Relaxed structures from a DFT study of the reaction H* + H* → H2(g) (recombinative desorption) at neighbouring atoms of two dimers in one row (Ge-H and Ge-H) on H-covered Si0.5Ge0.5(001)-2×1, strained to the lattice of Si (−2.0%)

They can include metastable forms and reference structures, such as a clean host or a free molecule. Learned potentials proposed many of the starting structures, and made any amorphous part.

A slab (Ge58H48Si54), relaxed in r2SCAN+rVV10 with the first 64 atoms held:
160
Lattice="15.3748 0 0 0 15.3748 0 0 0 22.5" pbc="T T F"
H 1.922 0.803 6.033
H 5.766 0.766 6
H 9.609 0.803 6.033
H 13.453 0.766 6
H 1.922 3.04 6.033
H 9.609 3.04 6.033
H 5.766 3.078 6
H 13.453 3.078 6
H 1.922 4.647 6.033
H 5.766 4.647 6.033
H 9.609 4.61 6
H 13.453 4.61 6
H 1.922 6.884 6.033
H 5.766 6.884 6.033
H 9.609 6.921 6
H 13.453 6.921 6
H 1.922 8.453 6
H 5.766 8.453 6
H 9.609 8.453 6
H 13.453 8.491 6.033
H 13.453 10.728 6.033
H 1.922 10.765 6
H 5.766 10.765 6
H 9.609 10.765 6
H 1.922 12.335 6.033
H 5.766 12.335 6.033
H 9.609 12.297 6
H 13.453 12.335 6.033
H 1.922 14.571 6.033
H 5.766 14.571 6.033
H 9.609 14.609 6
H 13.453 14.571 6.033
Si 1.922 1.922 7.018
Ge 5.766 1.922 7.018
Si 9.609 1.922 7.018
Ge 13.453 1.922 7.018
Si 1.922 5.766 7.018
Si 5.766 5.766 7.018
Ge 9.609 5.766 7.018
Ge 13.453 5.766 7.018
Ge 1.922 9.609 7.018
Ge 5.766 9.609 7.018
Ge 9.609 9.609 7.018
Si 13.453 9.609 7.018
Si 1.922 13.453 7.018
Si 5.766 13.453 7.018
Ge 9.609 13.453 7.018
Si 13.453 13.453 7.018
Si 0 1.922 8.424
Ge 3.844 1.922 8.424
Si 7.687 1.922 8.424
Ge 11.531 1.922 8.424
Ge 0 5.766 8.424
Si 3.844 5.766 8.424
Ge 7.687 5.766 8.424
Ge 11.531 5.766 8.424
Ge 0 9.609 8.424
Si 3.844 9.609 8.424
Si 7.687 9.609 8.424
Si 11.531 9.609 8.424
Ge 0 13.453 8.424
Ge 3.844 13.453 8.424
Si 7.687 13.453 8.424
Si 11.531 13.453 8.424
Si 7.684 0.001 9.783
Si 15.343 0.029 9.81
Ge 7.657 3.818 9.834
Si 11.581 3.843 9.827
Ge 15.319 3.813 9.84
Si 3.865 3.869 9.787
Ge 3.847 7.69 9.817
Ge 7.687 7.715 9.847
Ge 11.548 7.718 9.846
Si 15.37 7.688 9.819
Ge 3.853 11.5 9.837
Si 7.691 11.529 9.782
Si 11.537 11.531 9.781
Si 15.36 11.53 9.819
Ge 3.842 0.001 9.867
Ge 11.562 15.344 9.857
Si 1.894 7.713 11.142
Si 1.889 11.508 11.143
Si 9.61 11.532 11.111
Si 9.576 15.361 11.148
Si 1.869 0.02 11.153
Ge 1.951 3.823 11.155
Ge 9.644 3.818 11.169
Si 9.617 7.724 11.195
Si 13.493 0.002 11.286
Ge 5.718 3.845 11.303
Si 13.424 3.813 11.295
Ge 5.76 7.698 11.332
Ge 13.498 7.705 11.303
Ge 5.81 11.523 11.29
Ge 13.446 11.542 11.262
Ge 5.806 15.372 11.298
Si 1.927 1.898 12.512
Si 9.599 1.878 12.501
Ge 1.914 5.798 12.517
Ge 9.625 5.789 12.544
Si 1.905 9.611 12.48
Si 9.603 9.644 12.491
Ge 1.9 13.449 12.487
Si 9.584 13.44 12.456
Si 13.445 1.906 12.68
Si 13.491 9.63 12.721
Si 13.489 13.479 12.692
Ge 5.725 1.919 12.791
Ge 13.492 5.732 12.751
Ge 5.763 5.763 12.801
Ge 5.768 9.621 12.816
Ge 5.779 13.445 12.791
Ge 11.451 13.468 13.944
Ge 0.065 1.949 13.999
Si 3.684 1.903 14.044
Ge 11.447 1.919 13.996
Si 0.103 9.611 13.98
Si 3.68 9.605 14.012
Si 7.837 9.633 14.034
Ge 11.467 9.613 13.99
Si 0.066 13.422 14.009
Si 3.715 13.443 14.03
Si 7.839 13.456 14.017
Ge 7.804 1.894 14.064
Ge 11.474 5.746 14.108
Si 0.115 5.777 14.061
Ge 3.727 5.802 14.124
Ge 7.799 5.763 14.131
Si 0.64 11.514 15.234
Ge 3.083 3.807 15.344
Si 10.886 3.804 15.319
Si 0.651 3.864 15.291
Si 0.667 7.721 15.253
Si 3.069 7.755 15.307
Ge 3.081 11.525 15.282
Ge 8.41 11.551 15.309
Ge 10.887 11.552 15.298
Ge 0.637 15.343 15.294
Si 8.401 15.325 15.289
Ge 3.124 15.351 15.312
Ge 10.831 15.36 15.308
Ge 8.46 3.808 15.395
Ge 10.881 7.717 15.367
Ge 8.403 7.752 15.367
H 0.089 7.761 16.63
H 0.07 11.492 16.613
H 11.482 3.737 16.685
H 0.067 3.832 16.663
H 3.594 7.822 16.702
H 3.638 11.504 16.712
H 7.828 11.556 16.729
H 11.497 11.583 16.707
H 7.834 15.295 16.668
H 11.44 15.325 16.716
H 0.053 15.359 16.715
H 3.684 15.353 16.742
H 3.643 3.761 16.773
H 7.899 3.772 16.824
H 7.824 7.811 16.789
H 11.474 7.795 16.781

A slab (Ge58H46Si54), relaxed in r2SCAN+rVV10 with the first 64 atoms held:
158
Lattice="15.3748 0 0 0 15.3748 0 0 0 22.5" pbc="T T F"
H 1.922 0.803 6.033
H 5.766 0.766 6
H 9.609 0.803 6.033
H 13.453 0.766 6
H 1.922 3.04 6.033
H 9.609 3.04 6.033
H 5.766 3.078 6
H 13.453 3.078 6
H 1.922 4.647 6.033
H 5.766 4.647 6.033
H 9.609 4.61 6
H 13.453 4.61 6
H 1.922 6.884 6.033
H 5.766 6.884 6.033
H 9.609 6.921 6
H 13.453 6.921 6
H 1.922 8.453 6
H 5.766 8.453 6
H 9.609 8.453 6
H 13.453 8.491 6.033
H 13.453 10.728 6.033
H 1.922 10.765 6
H 5.766 10.765 6
H 9.609 10.765 6
H 1.922 12.335 6.033
H 5.766 12.335 6.033
H 9.609 12.297 6
H 13.453 12.335 6.033
H 1.922 14.571 6.033
H 5.766 14.571 6.033
H 9.609 14.609 6
H 13.453 14.571 6.033
Si 1.922 1.922 7.018
Ge 5.766 1.922 7.018
Si 9.609 1.922 7.018
Ge 13.453 1.922 7.018
Si 1.922 5.766 7.018
Si 5.766 5.766 7.018
Ge 9.609 5.766 7.018
Ge 13.453 5.766 7.018
Ge 1.922 9.609 7.018
Ge 5.766 9.609 7.018
Ge 9.609 9.609 7.018
Si 13.453 9.609 7.018
Si 1.922 13.453 7.018
Si 5.766 13.453 7.018
Ge 9.609 13.453 7.018
Si 13.453 13.453 7.018
Si 0 1.922 8.424
Ge 3.844 1.922 8.424
Si 7.687 1.922 8.424
Ge 11.531 1.922 8.424
Ge 0 5.766 8.424
Si 3.844 5.766 8.424
Ge 7.687 5.766 8.424
Ge 11.531 5.766 8.424
Ge 0 9.609 8.424
Si 3.844 9.609 8.424
Si 7.687 9.609 8.424
Si 11.531 9.609 8.424
Ge 0 13.453 8.424
Ge 3.844 13.453 8.424
Si 7.687 13.453 8.424
Si 11.531 13.453 8.424
Si 7.685 0.001 9.782
Si 15.345 0.029 9.808
Ge 7.657 3.818 9.834
Si 11.582 3.843 9.827
Ge 15.32 3.813 9.839
Si 3.863 3.868 9.785
Ge 3.846 7.69 9.816
Ge 7.688 7.716 9.85
Si 15.37 7.688 9.818
Ge 3.853 11.5 9.836
Si 7.692 11.528 9.784
Si 11.535 11.529 9.784
Si 15.36 11.53 9.818
Ge 3.842 0.001 9.866
Ge 11.545 7.72 9.851
Ge 11.565 15.344 9.856
Si 1.894 7.712 11.142
Si 1.889 11.508 11.142
Si 9.607 11.529 11.121
Si 9.578 15.363 11.143
Si 1.87 0.02 11.153
Ge 1.951 3.823 11.154
Ge 9.643 3.817 11.167
Si 9.613 7.733 11.208
Si 13.497 0.003 11.283
Ge 5.717 3.84 11.299
Si 13.426 3.811 11.293
Ge 5.759 7.696 11.331
Ge 13.499 7.704 11.304
Ge 5.81 11.523 11.289
Ge 13.448 11.543 11.262
Ge 5.805 15.372 11.295
Si 1.927 1.898 12.512
Si 9.6 1.876 12.498
Ge 1.915 5.797 12.516
Ge 9.634 5.793 12.545
Si 1.906 9.611 12.478
Si 9.611 9.648 12.522
Ge 1.901 13.448 12.486
Si 9.589 13.441 12.454
Si 13.447 1.905 12.68
Ge 13.497 5.729 12.749
Si 13.499 9.63 12.719
Si 13.494 13.482 12.688
Ge 5.725 1.918 12.789
Ge 5.76 5.759 12.795
Ge 5.763 9.62 12.814
Ge 5.776 13.446 12.786
Ge 11.458 13.475 13.939
Ge 0.066 1.949 14
Si 3.685 1.902 14.043
Ge 11.448 1.917 13.993
Si 0.107 9.61 13.98
Si 3.678 9.605 14.01
Ge 11.489 9.613 14.004
Si 0.068 13.422 14.008
Si 3.716 13.443 14.028
Si 7.833 13.46 14.009
Ge 7.805 1.89 14.059
Ge 11.484 5.741 14.11
Si 0.117 5.776 14.061
Ge 3.728 5.8 14.122
Ge 7.791 5.754 14.126
Si 7.813 9.624 14.056
Si 0.642 11.515 15.234
Ge 3.085 3.806 15.343
Si 10.886 3.8 15.318
Si 0.653 3.864 15.291
Si 0.67 7.719 15.253
Si 3.073 7.754 15.305
Ge 3.083 11.525 15.281
Ge 8.414 11.557 15.301
Ge 10.904 11.559 15.296
Ge 0.639 15.342 15.294
Si 8.4 15.324 15.284
Ge 3.126 15.351 15.312
Ge 10.829 15.361 15.307
Ge 8.46 3.802 15.388
Ge 8.398 7.736 15.378
Ge 10.892 7.711 15.368
H 0.093 7.76 16.629
H 0.073 11.492 16.613
H 11.479 3.731 16.684
H 0.069 3.832 16.663
H 3.598 7.821 16.7
H 3.641 11.504 16.711
H 11.515 11.604 16.704
H 7.831 15.298 16.663
H 11.439 15.326 16.715
H 0.055 15.358 16.715
H 3.687 15.353 16.741
H 3.646 3.761 16.772
H 7.896 3.766 16.815
H 11.492 7.78 16.78

A slab (Ge58H46Si54), relaxed in r2SCAN+rVV10 with the first 64 atoms held:
158
Lattice="15.3748 0 0 0 15.3748 0 0 0 22.5" pbc="T T F"
H 1.922 0.803 6.033
H 5.766 0.766 6
H 9.609 0.803 6.033
H 13.453 0.766 6
H 1.922 3.04 6.033
H 9.609 3.04 6.033
H 5.766 3.078 6
H 13.453 3.078 6
H 1.922 4.647 6.033
H 5.766 4.647 6.033
H 9.609 4.61 6
H 13.453 4.61 6
H 1.922 6.884 6.033
H 5.766 6.884 6.033
H 9.609 6.921 6
H 13.453 6.921 6
H 1.922 8.453 6
H 5.766 8.453 6
H 9.609 8.453 6
H 13.453 8.491 6.033
H 13.453 10.728 6.033
H 1.922 10.765 6
H 5.766 10.765 6
H 9.609 10.765 6
H 1.922 12.335 6.033
H 5.766 12.335 6.033
H 9.609 12.297 6
H 13.453 12.335 6.033
H 1.922 14.571 6.033
H 5.766 14.571 6.033
H 9.609 14.609 6
H 13.453 14.571 6.033
Si 1.922 1.922 7.018
Ge 5.766 1.922 7.018
Si 9.609 1.922 7.018
Ge 13.453 1.922 7.018
Si 1.922 5.766 7.018
Si 5.766 5.766 7.018
Ge 9.609 5.766 7.018
Ge 13.453 5.766 7.018
Ge 1.922 9.609 7.018
Ge 5.766 9.609 7.018
Ge 9.609 9.609 7.018
Si 13.453 9.609 7.018
Si 1.922 13.453 7.018
Si 5.766 13.453 7.018
Ge 9.609 13.453 7.018
Si 13.453 13.453 7.018
Si 0 1.922 8.424
Ge 3.844 1.922 8.424
Si 7.687 1.922 8.424
Ge 11.531 1.922 8.424
Ge 0 5.766 8.424
Si 3.844 5.766 8.424
Ge 7.687 5.766 8.424
Ge 11.531 5.766 8.424
Ge 0 9.609 8.424
Si 3.844 9.609 8.424
Si 7.687 9.609 8.424
Si 11.531 9.609 8.424
Ge 0 13.453 8.424
Ge 3.844 13.453 8.424
Si 7.687 13.453 8.424
Si 11.531 13.453 8.424
Si 7.685 0.002 9.785
Si 15.343 0.028 9.81
Ge 7.651 3.818 9.831
Si 11.582 3.846 9.829
Ge 15.32 3.812 9.836
Si 3.857 3.866 9.78
Ge 3.849 7.692 9.816
Ge 7.691 7.716 9.848
Ge 11.553 7.72 9.848
Si 15.371 7.689 9.818
Ge 3.85 11.502 9.833
Si 7.686 11.527 9.785
Si 11.533 11.526 9.788
Si 15.36 11.531 9.817
Ge 3.849 -0.001 9.872
Ge 11.561 15.344 9.86
Si 1.896 7.715 11.142
Si 1.889 11.512 11.14
Si 9.602 11.537 11.122
Si 9.576 15.348 11.15
Si 1.872 0.017 11.151
Ge 1.949 3.82 11.155
Ge 9.635 3.803 11.168
Si 9.621 7.749 11.202
Ge 5.708 3.825 11.29
Si 13.43 3.805 11.291
Ge 5.766 7.713 11.33
Ge 13.502 7.712 11.307
Ge 5.8 11.541 11.287
Ge 13.45 11.548 11.261
Ge 5.813 15.357 11.308
Si 13.494 15.369 11.287
Si 1.928 1.894 12.512
Si 9.599 1.865 12.504
Ge 1.917 5.797 12.513
Ge 9.656 5.803 12.533
Si 1.909 9.615 12.477
Si 9.619 9.647 12.535
Ge 1.905 13.448 12.489
Si 9.571 13.435 12.47
Si 13.448 1.9 12.679
Ge 13.516 5.726 12.737
Si 13.502 9.642 12.722
Si 13.48 13.476 12.7
Ge 5.726 1.913 12.792
Ge 5.731 5.756 12.763
Ge 5.771 9.639 12.811
Ge 5.817 13.441 12.819
Ge 11.441 13.437 13.948
Ge 0.067 1.944 14
Si 3.685 1.897 14.044
Ge 11.452 1.898 13.995
Si 0.112 9.616 13.98
Si 3.684 9.615 14.007
Ge 11.5 9.697 14.017
Si 0.066 13.42 14.006
Si 3.729 13.441 14.024
Ge 7.805 1.862 14.067
Ge 7.752 5.692 14.101
Ge 11.51 5.724 14.101
Si 0.125 5.776 14.063
Ge 3.725 5.797 14.126
Si 7.801 9.851 14.078
Si 7.869 13.341 14.068
Ge 8.52 7.794 14.935
Si 0.645 11.518 15.238
Ge 3.085 3.801 15.344
Si 10.909 3.79 15.316
Si 0.653 3.86 15.291
Si 0.677 7.723 15.251
Ge 10.969 7.732 15.314
Si 3.08 7.761 15.299
Ge 3.085 11.531 15.284
Ge 0.641 15.337 15.295
Ge 3.128 15.344 15.312
Si 8.391 15.275 15.274
Ge 10.822 15.338 15.302
Ge 8.487 3.777 15.394
Ge 10.778 11.579 15.355
Ge 8.251 11.587 15.72
H 0.104 7.76 16.629
H 0.071 11.491 16.615
H 11.495 3.738 16.687
H 0.069 3.832 16.663
H 3.604 7.822 16.695
H 3.644 11.502 16.712
H 11.579 11.608 16.673
H 7.841 15.289 16.662
H 11.438 15.323 16.709
H 0.056 15.356 16.715
H 3.687 15.353 16.74
H 3.646 3.761 16.773
H 7.903 3.805 16.813
H 11.326 7.777 16.805

A slab (Ge58H46Si54), relaxed in r2SCAN+rVV10 with the first 64 atoms held:
158
Lattice="15.3748 0 0 0 15.3748 0 0 0 22.5" pbc="T T F"
H 1.922 0.803 6.033
H 5.766 0.766 6
H 9.609 0.803 6.033
H 13.453 0.766 6
H 1.922 3.04 6.033
H 9.609 3.04 6.033
H 5.766 3.078 6
H 13.453 3.078 6
H 1.922 4.647 6.033
H 5.766 4.647 6.033
H 9.609 4.61 6
H 13.453 4.61 6
H 1.922 6.884 6.033
H 5.766 6.884 6.033
H 9.609 6.921 6
H 13.453 6.921 6
H 1.922 8.453 6
H 5.766 8.453 6
H 9.609 8.453 6
H 13.453 8.491 6.033
H 13.453 10.728 6.033
H 1.922 10.765 6
H 5.766 10.765 6
H 9.609 10.765 6
H 1.922 12.335 6.033
H 5.766 12.335 6.033
H 9.609 12.297 6
H 13.453 12.335 6.033
H 1.922 14.571 6.033
H 5.766 14.571 6.033
H 9.609 14.609 6
H 13.453 14.571 6.033
Si 1.922 1.922 7.018
Ge 5.766 1.922 7.018
Si 9.609 1.922 7.018
Ge 13.453 1.922 7.018
Si 1.922 5.766 7.018
Si 5.766 5.766 7.018
Ge 9.609 5.766 7.018
Ge 13.453 5.766 7.018
Ge 1.922 9.609 7.018
Ge 5.766 9.609 7.018
Ge 9.609 9.609 7.018
Si 13.453 9.609 7.018
Si 1.922 13.453 7.018
Si 5.766 13.453 7.018
Ge 9.609 13.453 7.018
Si 13.453 13.453 7.018
Si 0 1.922 8.424
Ge 3.844 1.922 8.424
Si 7.687 1.922 8.424
Ge 11.531 1.922 8.424
Ge 0 5.766 8.424
Si 3.844 5.766 8.424
Ge 7.687 5.766 8.424
Ge 11.531 5.766 8.424
Ge 0 9.609 8.424
Si 3.844 9.609 8.424
Si 7.687 9.609 8.424
Si 11.531 9.609 8.424
Ge 0 13.453 8.424
Ge 3.844 13.453 8.424
Si 7.687 13.453 8.424
Si 11.531 13.453 8.424
Si 7.682 0.002 9.778
Si 15.348 0.03 9.805
Ge 7.658 3.817 9.836
Si 11.579 3.843 9.83
Ge 15.318 3.814 9.841
Si 3.87 3.869 9.79
Ge 3.841 7.688 9.813
Si 15.367 7.686 9.817
Ge 3.856 11.497 9.837
Si 7.696 11.527 9.783
Si 11.543 11.528 9.782
Si 15.364 11.528 9.818
Ge 3.836 0.002 9.86
Ge 7.678 7.718 9.853
Ge 11.535 7.727 9.861
Ge 11.57 15.344 9.854
Si 9.578 0.011 11.133
Si 1.89 7.707 11.14
Si 1.893 11.504 11.143
Si 9.615 11.523 11.116
Si 1.87 0.022 11.154
Ge 1.952 3.824 11.153
Ge 9.642 3.835 11.173
Si 9.596 7.731 11.224
Ge 5.798 0.01 11.281
Si 13.503 0.009 11.28
Si 13.423 3.818 11.298
Ge 5.724 3.851 11.311
Ge 5.746 7.672 11.33
Ge 13.499 7.694 11.302
Ge 5.818 11.503 11.289
Ge 13.452 11.534 11.263
Si 9.617 13.451 12.424
Si 1.928 1.899 12.512
Si 9.6 1.888 12.5
Ge 1.916 5.795 12.519
Si 1.909 9.605 12.477
Ge 1.905 13.447 12.482
Ge 9.61 5.796 12.565
Si 9.618 9.668 12.554
Si 13.449 1.908 12.679
Si 13.506 9.616 12.718
Si 13.516 13.482 12.674
Ge 5.728 1.917 12.789
Ge 13.479 5.731 12.764
Ge 5.8 5.756 12.826
Ge 5.769 9.596 12.812
Ge 5.751 13.448 12.75
Ge 11.484 13.491 13.921
Si 3.686 1.904 14.042
Ge 11.45 1.932 13.992
Ge 0.068 1.95 14
Ge 11.51 9.529 14.022
Si 0.113 9.602 13.981
Si 3.683 9.591 14.007
Si 0.077 13.42 14.009
Si 3.715 13.443 14.029
Si 7.813 13.492 13.951
Ge 7.806 1.891 14.065
Si 0.113 5.775 14.06
Ge 3.739 5.798 14.115
Ge 11.461 5.771 14.123
Si 7.785 9.378 14.106
Ge 7.821 5.86 14.185
Ge 8.541 11.452 14.859
Si 0.65 11.509 15.23
Ge 10.984 11.536 15.236
Ge 3.087 3.81 15.341
Si 10.872 3.813 15.314
Si 0.655 3.865 15.291
Si 0.673 7.713 15.256
Si 3.075 7.743 15.307
Ge 3.093 11.516 15.273
Ge 0.642 15.343 15.293
Si 8.426 15.313 15.282
Ge 3.129 15.353 15.31
Ge 10.852 15.363 15.301
Ge 8.442 3.83 15.376
Ge 10.777 7.694 15.427
Ge 8.245 7.704 15.798
H 0.094 7.759 16.631
H 0.085 11.492 16.611
H 11.471 3.729 16.678
H 0.072 3.829 16.664
H 3.603 7.817 16.7
H 3.648 11.501 16.704
H 11.344 11.628 16.724
H 7.842 15.243 16.652
H 3.69 15.349 16.739
H 11.452 15.307 16.712
H 0.059 15.353 16.714
H 7.906 3.749 16.814
H 3.647 3.759 16.77
H 11.56 7.775 16.754
